Relaxed point defects in GeSbSe (C2/m)

Each is one defect in a periodic cell, named by the atoms that it adds and removes. Nearby atoms may have rearranged, and its site needn't be the most stable one. Unless it was free, the lattice is the bulk crystal's, which may come from another functional.

Sb in place of one Se atom (Ge16Sb17Se15, charge -1), loosely relaxed in r2SCAN+rVV10:
48
Lattice="0.1642 8.2801 -7.0555 0.1642 -8.2801 -7.0555 -11.6335 0 -0.0674" pbc="T T T"
Sb -4.2 0.014 -13.549
Ge -10.603 -0.05 -12.162
Ge -4.953 -2.066 -12.065
Ge -5.036 2.096 -12.05
Se -1.276 -0.035 -11.397
Se -7.276 -1.94 -11.28
Se -7.388 1.927 -11.214
Se -9.8 -3.981 -9.915
Se -3.887 -2.044 -9.902
Sb -9.331 0.068 -9.87
Se -3.955 2.094 -9.872
Se -9.812 4.288 -9.903
Ge -0.479 -4.108 -9.185
Ge -0.295 0.011 -9.182
Ge -0.49 4.15 -9.173
Ge -6.166 -2.048 -9.144
Ge -6.226 2.03 -9.111
Sb -6.938 -4.122 -7.654
Sb -1.258 -2.035 -7.685
Sb -1.198 2.054 -7.672
Sb -1.129 -6.193 -7.641
Sb -6.924 -0.021 -7.555
Sb -6.972 4.126 -7.628
Sb -1.19 6.22 -7.641
Sb -10.161 6.123 -6.661
Sb -10.114 -6.228 -6.623
Sb -10.254 -2.138 -6.58
Sb -10.195 2.017 -6.573
Sb -4.288 -4.145 -6.524
Sb -4.246 0.011 -6.468
Sb -4.314 4.153 -6.533
Ge -10.935 -0.05 -5.062
Ge -10.901 4.113 -5.06
Ge -10.923 -4.212 -5.042
Ge -5.014 -2.076 -4.992
Ge -5.025 2.091 -4.974
Se -7.342 -2.122 -4.354
Se -1.603 -4.241 -4.32
Se -1.599 -0.041 -4.274
Se -7.348 2.101 -4.323
Se -1.584 4.092 -4.337
Se -9.918 0.083 -2.887
Se -4.093 -2.065 -2.773
Se -4.078 2.102 -2.764
Ge -6.411 -2.1 -2.136
Ge -0.587 0.009 -2.099
Ge -6.396 2.071 -2.117
Sb -7.148 -0.016 -0.624

Sb in place of one Se atom (Ge16Sb17Se15, charge -3), relaxed in r2SCAN+rVV10:
48
Lattice="0.1642 8.2801 -7.0555 0.1642 -8.2801 -7.0555 -11.6335 0 -0.0674" pbc="T T T"
Sb -4.152 -0.081 -13.594
Ge -10.571 -0.1 -12.099
Ge -4.881 -2.147 -12.045
Ge -4.941 2 -12.048
Se -7.206 -2.043 -11.353
Se -1.274 -0.076 -11.397
Se -7.278 1.938 -11.342
Se -9.842 -3.967 -9.922
Se -9.837 4.316 -9.92
Se -3.916 -2.012 -9.818
Se -3.979 2.167 -9.82
Sb -9.426 0.229 -9.747
Ge -0.545 -4.055 -9.222
Ge -0.53 4.195 -9.191
Ge -6.223 -1.983 -9.138
Ge -0.36 0.079 -9.149
Ge -6.29 2.127 -9.13
Sb -1.148 -6.152 -7.62
Sb -6.991 -4.052 -7.61
Sb -1.226 -1.967 -7.638
Sb -1.207 2.114 -7.592
Sb -7.014 4.221 -7.584
Sb -1.184 6.287 -7.602
Sb -6.922 0.059 -7.52
Sb -10.121 -6.326 -6.671
Sb -10.207 -2.209 -6.661
Sb -10.156 6.102 -6.679
Sb -4.339 -4.223 -6.566
Sb -10.176 1.929 -6.625
Sb -4.341 4.06 -6.581
Sb -4.233 -0.08 -6.517
Ge -10.889 -4.261 -5.086
Ge -10.877 4.062 -5.104
Ge -4.993 -2.145 -4.97
Ge -10.837 -0.132 -5.033
Ge -5.009 1.997 -4.991
Se -1.574 -4.259 -4.386
Se -7.336 -2.128 -4.376
Se -7.339 1.998 -4.379
Se -1.57 4.068 -4.438
Se -1.534 -0.105 -4.306
Se -9.911 0.111 -2.775
Se -4.119 -2.016 -2.708
Se -4.119 2.153 -2.741
Ge -6.453 -2.002 -2.113
Ge -0.595 0.056 -2.086
Ge -6.451 2.145 -2.122
Sb -7.137 0.079 -0.534

Se in place of one Ge atom (Ge15Sb16Se17, charge -2), loosely relaxed in r2SCAN+rVV10:
48
Lattice="0.1642 8.2801 -7.0555 0.1642 -8.2801 -7.0555 -11.6335 0 -0.0674" pbc="T T T"
Sb -4.188 -0.015 -13.524
Se -10.644 -0.028 -12.361
Ge -4.961 -2.1 -12.035
Ge -4.991 2.051 -12.014
Se -7.269 -2.055 -11.331
Se -1.172 -0.008 -11.328
Se -7.297 2.016 -11.305
Se -3.95 -2.046 -9.856
Se -9.786 -4.074 -9.85
Se -3.982 2.12 -9.835
Se -9.814 4.174 -9.807
Ge -0.476 -4.098 -9.187
Ge -6.261 -2.023 -9.153
Ge -0.511 4.11 -9.169
Se -9.749 0.052 -9.11
Ge -6.291 2.084 -9.127
Ge -0.451 0.007 -9.003
Sb -1.128 -6.178 -7.683
Sb -6.964 -4.129 -7.66
Sb -1.148 6.199 -7.672
Sb -1.206 -2.133 -7.551
Sb -6.982 0.018 -7.57
Sb -6.979 4.192 -7.624
Sb -1.212 2.133 -7.532
Sb -10.153 5.976 -6.777
Sb -10.151 -6.031 -6.738
Sb -10.156 -2.179 -6.685
Sb -10.14 2.093 -6.718
Sb -4.321 -4.203 -6.507
Sb -4.278 -0.033 -6.543
Sb -4.304 4.148 -6.53
Ge -10.814 -0.028 -5.186
Ge -10.867 4.08 -5.057
Ge -10.881 -4.139 -5.026
Ge -5.052 -2.097 -5.019
Ge -5.029 2.046 -5.028
Se -1.493 -0.013 -4.411
Se -1.572 4.139 -4.352
Se -1.587 -4.173 -4.349
Se -7.363 -2.106 -4.318
Se -7.342 2.056 -4.335
Se -9.904 0.017 -2.941
Se -4.067 -2.032 -2.831
Se -4.056 2.094 -2.834
Ge -0.576 0.003 -2.173
Ge -6.373 -2.05 -2.13
Ge -6.364 2.096 -2.144
Sb -7.129 0.029 -0.618

Se in place of one Ge atom (Ge15Sb16Se17, charge -4), relaxed in r2SCAN+rVV10:
48
Lattice="0.1642 8.2801 -7.0555 0.1642 -8.2801 -7.0555 -11.6335 0 -0.0674" pbc="T T T"
Sb -4.174 -0.068 -13.622
Se -10.793 0.023 -12.5
Ge -4.951 -2.117 -12.081
Ge -4.822 2.02 -11.99
Se -7.26 -2.11 -11.524
Se -7.154 1.943 -11.338
Se -1.264 -0.007 -11.249
Se -9.82 -4.14 -9.872
Se -9.81 4.115 -9.867
Se -4.05 -1.999 -9.838
Se -3.933 2.129 -9.702
Ge -0.51 -4.091 -9.185
Ge -6.406 -2 -9.209
Se -9.699 -0.051 -9.215
Ge -0.499 4.075 -9.19
Ge -6.246 2.097 -9.102
Ge -0.374 -0.013 -9.017
Sb -1.128 -6.169 -7.655
Sb -1.159 6.154 -7.683
Sb -6.959 -4.113 -7.566
Sb -1.229 -2.101 -7.553
Sb -1.2 2.078 -7.551
Sb -6.957 4.184 -7.567
Sb -6.964 0.077 -7.497
Sb -10.108 -5.935 -6.797
Sb -10.153 6 -6.771
Sb -10.16 -2.115 -6.691
Sb -10.15 2.149 -6.66
Sb -4.309 -4.2 -6.581
Sb -4.283 -0.062 -6.602
Sb -4.315 4.124 -6.564
Ge -10.823 0.012 -5.157
Ge -10.889 -4.098 -5.061
Ge -10.903 4.133 -5.054
Ge -5.031 -2.116 -5.047
Ge -4.898 2.022 -4.938
Se -7.353 -2.148 -4.481
Se -1.585 -4.21 -4.355
Se -1.593 4.199 -4.36
Se -1.493 -0.001 -4.34
Se -7.252 2.002 -4.324
Se -9.886 -0.019 -2.925
Se -4.175 -1.985 -2.783
Se -4.067 2.136 -2.617
Ge -6.522 -2.021 -2.166
Ge -0.548 -0.005 -2.118
Ge -6.385 2.115 -2.063
Sb -7.142 0.07 -0.507

Se in place of one Ge atom (Ge15Sb16Se17, charge -1, atomic moments summing to 0.5 μB), loosely relaxed in r2SCAN+rVV10:
48
Lattice="0.1642 8.2801 -7.0555 0.1642 -8.2801 -7.0555 -11.6335 0 -0.0674" pbc="T T T"
Sb -4.169 -0.007 -13.504
Se -10.567 -0.047 -12.171
Ge -4.958 -2.088 -12.023
Ge -4.994 2.052 -12.004
Se -7.266 -2.06 -11.337
Se -1.168 -0.01 -11.332
Se -7.298 2.035 -11.304
Se -9.788 -3.941 -9.888
Se -3.961 -2.05 -9.84
Se -3.983 2.13 -9.827
Se -9.821 4.059 -9.839
Ge -0.471 -4.087 -9.199
Ge -0.52 4.1 -9.169
Ge -6.276 -2.038 -9.149
Se -9.787 0.048 -9.055
Ge -6.292 2.092 -9.126
Ge -0.498 0.001 -8.98
Sb -1.133 -6.21 -7.712
Sb -6.994 -4.156 -7.673
Sb -1.178 6.234 -7.698
Sb -6.954 0.019 -7.568
Sb -6.989 4.213 -7.645
Sb -1.232 -2.141 -7.539
Sb -1.236 2.128 -7.517
Sb -10.124 2.049 -6.755
Sb -10.158 -6.165 -6.677
Sb -10.146 -2.167 -6.704
Sb -10.176 6.1 -6.749
Sb -4.356 -4.214 -6.516
Sb -4.265 -0.031 -6.548
Sb -4.334 4.16 -6.522
Ge -10.804 -0.032 -5.184
Ge -10.853 4.076 -5.08
Ge -10.886 -4.154 -5.04
Ge -5.043 -2.097 -5.03
Ge -5.024 2.046 -5.03
Se -1.49 0.008 -4.43
Se -7.336 2.043 -4.352
Se -1.56 4.158 -4.357
Se -1.587 -4.153 -4.346
Se -7.352 -2.078 -4.338
Se -9.882 0.009 -2.95
Se -4.054 -2.047 -2.845
Se -4.045 2.099 -2.841
Ge -6.361 -2.044 -2.152
Ge -0.557 -0.001 -2.204
Ge -6.356 2.093 -2.162
Sb -7.1 0.031 -0.626

Se in place of one Sb atom (Ge16Sb15Se17, charge +1), relaxed in r2SCAN+rVV10:
48
Lattice="0.1642 8.2801 -7.0555 0.1642 -8.2801 -7.0555 -11.6335 0 -0.0674" pbc="T T T"
Sb -4.185 -0.018 -13.642
Ge -4.918 -2.043 -12.081
Ge -10.708 -0.054 -12.053
Ge -4.907 2.022 -12.085
Se -1.4 -0.06 -11.36
Se -7.209 -1.987 -11.306
Se -7.202 1.977 -11.322
Se -9.758 -4.13 -9.897
Se -3.863 -2.029 -9.911
Se -9.755 0.017 -9.853
Se -3.871 2.057 -9.909
Se -9.754 4.196 -9.902
Ge -0.432 -4.137 -9.16
Ge -6.132 -2.094 -9.198
Ge -0.442 0.016 -9.159
Ge -6.138 2.078 -9.207
Ge -0.428 4.171 -9.159
Se -6.627 -0.01 -7.806
Sb -1.187 -2.063 -7.652
Sb -1.16 -6.188 -7.607
Sb -6.999 -4.075 -7.614
Sb -1.177 2.1 -7.65
Sb -7.008 4.055 -7.621
Sb -1.157 6.225 -7.61
Sb -10.191 -2.098 -6.569
Sb -10.183 1.989 -6.568
Sb -10.161 -6.255 -6.529
Sb -4.34 -4.154 -6.501
Sb -4.279 -0.003 -6.455
Sb -4.345 4.132 -6.505
Sb -10.159 6.147 -6.529
Ge -10.902 -4.167 -5.033
Ge -5.118 -2.108 -4.97
Ge -10.968 -0.053 -5.046
Ge -5.116 2.098 -4.959
Ge -10.898 4.059 -5.031
Se -1.576 -4.159 -4.289
Se -7.428 -2.102 -4.317
Se -1.644 -0.072 -4.274
Se -7.425 2.092 -4.306
Se -1.572 4.022 -4.29
Se -9.966 0.04 -2.872
Se -4.141 -2.069 -2.784
Se -4.14 2.08 -2.772
Ge -6.458 -2.116 -2.121
Ge -0.622 0.021 -2.085
Ge -6.458 2.091 -2.11
Sb -7.195 -0.015 -0.598

Se in place of one Sb atom (Ge16Sb15Se17, charge -1), loosely relaxed in r2SCAN+rVV10:
48
Lattice="0.1642 8.2801 -7.0555 0.1642 -8.2801 -7.0555 -11.6335 0 -0.0674" pbc="T T T"
Sb -4.186 -0.005 -13.602
Ge -10.719 -0.028 -12.085
Ge -4.956 2.044 -12.079
Ge -4.812 -2.065 -12.002
Se -7.292 2.059 -11.643
Se -1.405 -0.062 -11.354
Se -7.119 -1.98 -11.246
Se -9.74 -4.177 -9.904
Se -9.741 0.045 -9.891
Se -9.748 4.126 -9.908
Se -4.157 2.079 -9.838
Se -3.816 -2.066 -9.748
Ge -6.554 2.036 -9.264
Ge -0.422 -4.141 -9.169
Ge -0.425 0.019 -9.166
Ge -6.086 -2.133 -9.104
Ge -0.423 4.165 -9.149
Se -6.638 -0.153 -7.734
Sb -1.221 2.089 -7.666
Sb -1.228 -6.186 -7.648
Sb -6.955 -4.089 -7.578
Sb -1.132 -2.059 -7.632
Sb -7.017 4.21 -7.552
Sb -1.137 6.23 -7.592
Sb -10.204 -6.234 -6.586
Sb -10.11 -2.085 -6.56
Sb -10.199 2.008 -6.601
Sb -4.375 4.132 -6.557
Sb -4.32 -4.156 -6.507
Sb -4.297 -0.077 -6.496
Sb -10.101 6.183 -6.544
Ge -10.947 -0.042 -5.055
Ge -5.136 2.061 -5.051
Ge -10.891 -4.15 -5.043
Ge -10.868 4.095 -5.049
Ge -4.984 -2.117 -4.895
Se -7.433 2.115 -4.382
Se -1.566 -4.111 -4.282
Se -7.315 -2.065 -4.279
Se -1.626 -0.068 -4.286
Se -1.548 4.094 -4.311
Se -9.955 0.016 -2.873
Se -4.174 2.023 -2.852
Se -4.067 -2.122 -2.644
Ge -6.391 -2.091 -2.059
Ge -0.622 0.017 -2.092
Ge -6.498 2.075 -2.14
Sb -7.147 -0.035 -0.578

Se in place of one Sb atom (Ge16Sb15Se17, charge -3), loosely relaxed in r2SCAN+rVV10:
48
Lattice="0.1642 8.2801 -7.0555 0.1642 -8.2801 -7.0555 -11.6335 0 -0.0674" pbc="T T T"
Sb -4.185 -0.015 -13.641
Ge -4.948 -2.045 -12.074
Ge -10.714 -0.082 -12.13
Ge -4.795 2.057 -12.015
Se -7.284 -2.046 -11.664
Se -1.408 -0.069 -11.506
Se -7.112 1.999 -11.254
Se -9.819 0.028 -9.881
Se -4.183 -2.07 -9.817
Se -9.729 -4.086 -9.75
Se -3.811 2.024 -9.75
Se -9.738 4.195 -9.75
Ge -6.602 -2.041 -9.252
Ge -0.536 0.086 -9.211
Ge -0.421 -4.08 -9.13
Ge -6.08 2.121 -9.112
Ge -0.43 4.231 -9.113
Se -6.676 0.208 -7.668
Sb -1.198 -1.994 -7.625
Sb -6.924 4.069 -7.567
Sb -1.201 6.293 -7.569
Sb -1.137 -6.101 -7.512
Sb -6.99 -4.255 -7.533
Sb -1.112 2.166 -7.534
Sb -10.191 -2.127 -6.65
Sb -10.091 1.93 -6.655
Sb -10.182 6.144 -6.65
Sb -10.115 -6.313 -6.628
Sb -4.335 -4.148 -6.56
Sb -4.274 0.044 -6.548
Sb -4.273 4.155 -6.499
Ge -5.12 -2.074 -5.061
Ge -10.939 -0.077 -5.102
Ge -10.747 -4.214 -4.996
Ge -10.716 4.038 -5.008
Ge -4.955 2.096 -4.92
Se -1.635 -0.064 -4.453
Se -7.419 -2.079 -4.383
Se -1.46 -4.231 -4.308
Se -7.288 2.07 -4.297
Se -1.439 3.996 -4.322
Se -4.166 -2.056 -2.856
Se -10.041 0.048 -2.856
Se -4.047 2.052 -2.672
Ge -6.491 -2.102 -2.138
Ge -0.747 0.09 -2.133
Ge -6.37 2.059 -2.07
Sb -7.172 0.014 -0.584

Se in place of one Sb atom (Ge16Sb15Se17, charge -4, atomic moments summing to 0.5 μB), relaxed in r2SCAN+rVV10:
48
Lattice="0.1642 8.2801 -7.0555 0.1642 -8.2801 -7.0555 -11.6335 0 -0.0674" pbc="T T T"
Sb -4.17 -0.009 -13.658
Ge -10.691 -0.077 -12.13
Ge -4.799 2.073 -12.057
Ge -4.89 -2.031 -12.038
Se -7.243 -2.031 -11.667
Se -1.393 -0.075 -11.504
Se -7.123 1.991 -11.357
Se -9.814 0.036 -9.869
Se -9.73 -4.099 -9.759
Se -3.869 2.055 -9.769
Se -9.736 4.181 -9.754
Se -4.169 -2.098 -9.73
Ge -6.582 -2.048 -9.226
Ge -0.534 0.062 -9.205
Ge -0.424 -4.102 -9.138
Ge -6.164 2.12 -9.145
Ge -0.431 4.209 -9.127
Se -6.666 0.154 -7.672
Sb -1.175 -2.026 -7.606
Sb -1.157 -6.106 -7.508
Sb -7.008 -4.229 -7.524
Sb -1.134 2.153 -7.549
Sb -6.934 4.097 -7.528
Sb -1.18 6.25 -7.545
Sb -10.108 1.937 -6.658
Sb -10.143 6.149 -6.662
Sb -10.117 -6.303 -6.65
Sb -4.357 -4.119 -6.605
Sb -10.16 -2.121 -6.648
Sb -4.288 0.047 -6.552
Sb -4.287 4.174 -6.526
Ge -10.933 -0.076 -5.087
Ge -10.739 -4.212 -5.01
Ge -5.073 -2.068 -5.021
Ge -4.973 2.115 -4.954
Ge -10.717 4.051 -5.025
Se -7.385 -2.073 -4.358
Se -1.632 -0.078 -4.438
Se -7.305 2.088 -4.352
Se -1.455 -4.221 -4.333
Se -1.44 4.019 -4.344
Se -4.154 -2.071 -2.773
Se -10.05 0.049 -2.834
Se -4.092 2.061 -2.681
Ge -6.478 -2.091 -2.094
Ge -0.761 0.068 -2.114
Ge -6.426 2.062 -2.085
Sb -7.156 0.01 -0.539
